Relaxed structures from a DFT study of Ti(HBr)(NH2)Br2 adsorbed on N/Ti-terminated TiN(100)

They can include metastable forms and reference structures, such as a clean host or a free molecule. Learned potentials proposed many of the starting structures, and made any amorphous part.

A slab (Br3H3N49Ti49, net moment 0.7 μB), relaxed in rev-vdW-DF2 with the first 48 atoms held:
104
Lattice="10.7848 0 0 -4.148 9.9552 0 0 0 25" pbc="T T F"
N 0.01 0 6
Ti 2.084 0.415 6
N 4.158 0.83 6
Ti 6.232 1.244 6
N 8.306 1.659 6
Ti -0.405 2.074 6
N 1.669 2.489 6
Ti 3.743 2.904 6
N 5.817 3.318 6
Ti 7.891 3.733 6
N -0.82 4.148 6
Ti 1.254 4.563 6
N 3.328 4.978 6
Ti 5.402 5.392 6
N 7.476 5.807 6
Ti -1.234 6.222 6
N 0.84 6.637 6
Ti 2.914 7.052 6
N 4.988 7.466 6
Ti 7.062 7.881 6
N -1.649 8.296 6
Ti 0.425 8.711 6
N 2.499 9.126 6
Ti 4.573 9.54 6
Ti 0.01 0 8.115
N 2.084 0.415 8.115
Ti 4.158 0.83 8.115
N 6.232 1.244 8.115
Ti 8.306 1.659 8.115
N -0.405 2.074 8.115
Ti 1.669 2.489 8.115
N 3.743 2.904 8.115
Ti 5.817 3.318 8.115
N 7.891 3.733 8.115
Ti -0.82 4.148 8.115
N 1.254 4.563 8.115
Ti 3.328 4.978 8.115
N 5.402 5.392 8.115
Ti 7.476 5.807 8.115
N -1.234 6.222 8.115
Ti 0.84 6.637 8.115
N 2.914 7.052 8.115
Ti 4.988 7.466 8.115
N 7.062 7.881 8.115
Ti -1.649 8.296 8.115
N 0.425 8.711 8.115
Ti 2.499 9.126 8.115
N 4.573 9.54 8.115
N 0.012 0 10.237
Ti 2.114 0.424 10.223
Ti -0.42 2.07 10.218
N 1.672 2.489 10.237
Ti 3.775 2.876 10.23
Ti 7.875 3.713 10.231
N -0.821 4.148 10.236
Ti 1.261 4.558 10.206
N 3.329 4.975 10.239
Ti 5.406 5.37 10.221
N 7.478 5.807 10.238
Ti -1.234 6.22 10.208
N 0.839 6.64 10.238
Ti 2.913 7.073 10.22
N 4.988 7.466 10.236
Ti 7.055 7.884 10.206
N -1.647 8.296 10.238
Ti 0.441 8.742 10.233
Ti 4.542 9.557 10.229
N 4.164 0.83 10.251
N 8.296 1.657 10.254
N 5.819 3.31 10.258
N 2.497 9.136 10.255
Ti 6.222 1.246 10.389
Ti 1.655 2.504 12.22
Ti -0.812 4.17 12.223
Ti 3.31 4.986 12.225
Ti 7.493 5.818 12.228
Ti 0.825 6.619 12.224
Ti 5.009 7.46 12.222
Ti -1.655 8.276 12.222
Ti -4.123 9.939 12.221
Ti 8.391 1.676 12.301
N 3.718 2.92 12.349
Ti 5.803 3.407 12.341
N 5.399 5.428 12.338
N 2.919 7.024 12.347
Ti 2.518 9.041 12.319
N 2.056 0.407 12.359
Ti 4.088 0.817 12.381
N -0.382 2.082 12.353
N 7.912 3.753 12.366
N 1.253 4.564 12.378
N -1.233 6.222 12.379
N 7.066 7.88 12.377
N 0.412 8.682 12.365
N 4.595 9.529 12.363
N 6.239 1.249 12.479
Ti 6.112 1.271 14.417
N 4.143 0.815 14.565
H 3.528 1.533 14.962
H -0.28 9.861 14.951
Br 5.701 3.659 15.084
Br 8.761 1.565 15.233
Br 2.599 8.776 15.163
H 8.114 0.108 15.33

A slab (Br3H3N49Ti49, net moment 0.7 μB), relaxed in rev-vdW-DF2 with the first 48 atoms held:
104
Lattice="10.7848 0 0 -4.148 9.9552 0 0 0 25" pbc="T T F"
N 0.01 0 6
Ti 2.084 0.415 6
N 4.158 0.83 6
Ti 6.232 1.244 6
N 8.306 1.659 6
Ti -0.405 2.074 6
N 1.669 2.489 6
Ti 3.743 2.904 6
N 5.817 3.318 6
Ti 7.891 3.733 6
N -0.82 4.148 6
Ti 1.254 4.563 6
N 3.328 4.978 6
Ti 5.402 5.392 6
N 7.476 5.807 6
Ti -1.234 6.222 6
N 0.84 6.637 6
Ti 2.914 7.052 6
N 4.988 7.466 6
Ti 7.062 7.881 6
N -1.649 8.296 6
Ti 0.425 8.711 6
N 2.499 9.126 6
Ti 4.573 9.54 6
Ti 0.01 0 8.115
N 2.084 0.415 8.115
Ti 4.158 0.83 8.115
N 6.232 1.244 8.115
Ti 8.306 1.659 8.115
N -0.405 2.074 8.115
Ti 1.669 2.489 8.115
N 3.743 2.904 8.115
Ti 5.817 3.318 8.115
N 7.891 3.733 8.115
Ti -0.82 4.148 8.115
N 1.254 4.563 8.115
Ti 3.328 4.978 8.115
N 5.402 5.392 8.115
Ti 7.476 5.807 8.115
N -1.234 6.222 8.115
Ti 0.84 6.637 8.115
N 2.914 7.052 8.115
Ti 4.988 7.466 8.115
N 7.062 7.881 8.115
Ti -1.649 8.296 8.115
N 0.425 8.711 8.115
Ti 2.499 9.126 8.115
N 4.573 9.54 8.115
N 0.012 0 10.238
Ti 2.102 0.448 10.229
Ti 6.199 1.26 10.23
N 8.308 1.659 10.238
Ti -0.373 2.085 10.222
Ti 7.878 3.731 10.219
N -0.816 4.148 10.237
Ti 1.284 4.533 10.232
Ti 5.388 5.375 10.231
N 7.476 5.808 10.235
Ti -1.23 6.215 10.206
N 0.84 6.635 10.238
Ti 2.917 7.036 10.22
N 4.988 7.466 10.236
Ti 7.061 7.878 10.21
N -1.65 8.299 10.239
Ti 0.424 8.738 10.22
N 2.498 9.127 10.238
Ti 4.564 9.541 10.205
N 4.155 0.839 10.257
N 1.675 2.489 10.25
N 5.807 3.316 10.255
N 3.33 4.968 10.256
Ti 3.734 2.896 10.389
Ti 8.322 1.642 12.22
Ti -0.833 4.163 12.221
Ti 7.484 5.829 12.224
Ti 0.818 6.648 12.221
Ti 5.004 7.481 12.225
Ti -1.665 8.282 12.227
Ti 2.518 9.121 12.226
Ti 6.64 9.935 12.222
Ti 4.175 0.743 12.343
Ti 5.901 3.341 12.302
Ti 3.316 5.065 12.318
N 2.91 7.08 12.348
N 0.431 8.677 12.337
N 2.064 0.387 12.351
N 6.257 1.237 12.363
N -0.433 2.066 12.359
Ti 1.6 2.469 12.381
N 7.915 3.739 12.353
N 1.235 4.582 12.363
N 5.418 5.415 12.366
N -1.236 6.224 12.378
N 7.062 7.883 12.38
N 4.576 9.54 12.377
N 3.751 2.904 12.479
Ti 3.64 2.831 14.417
N 1.649 2.494 14.566
H 1.042 3.228 14.944
H 1.357 1.598 14.967
Br 4.178 0.468 15.079
Br 6.192 3.578 15.229
Br 3.283 5.338 15.167
H 5.022 4.673 15.329
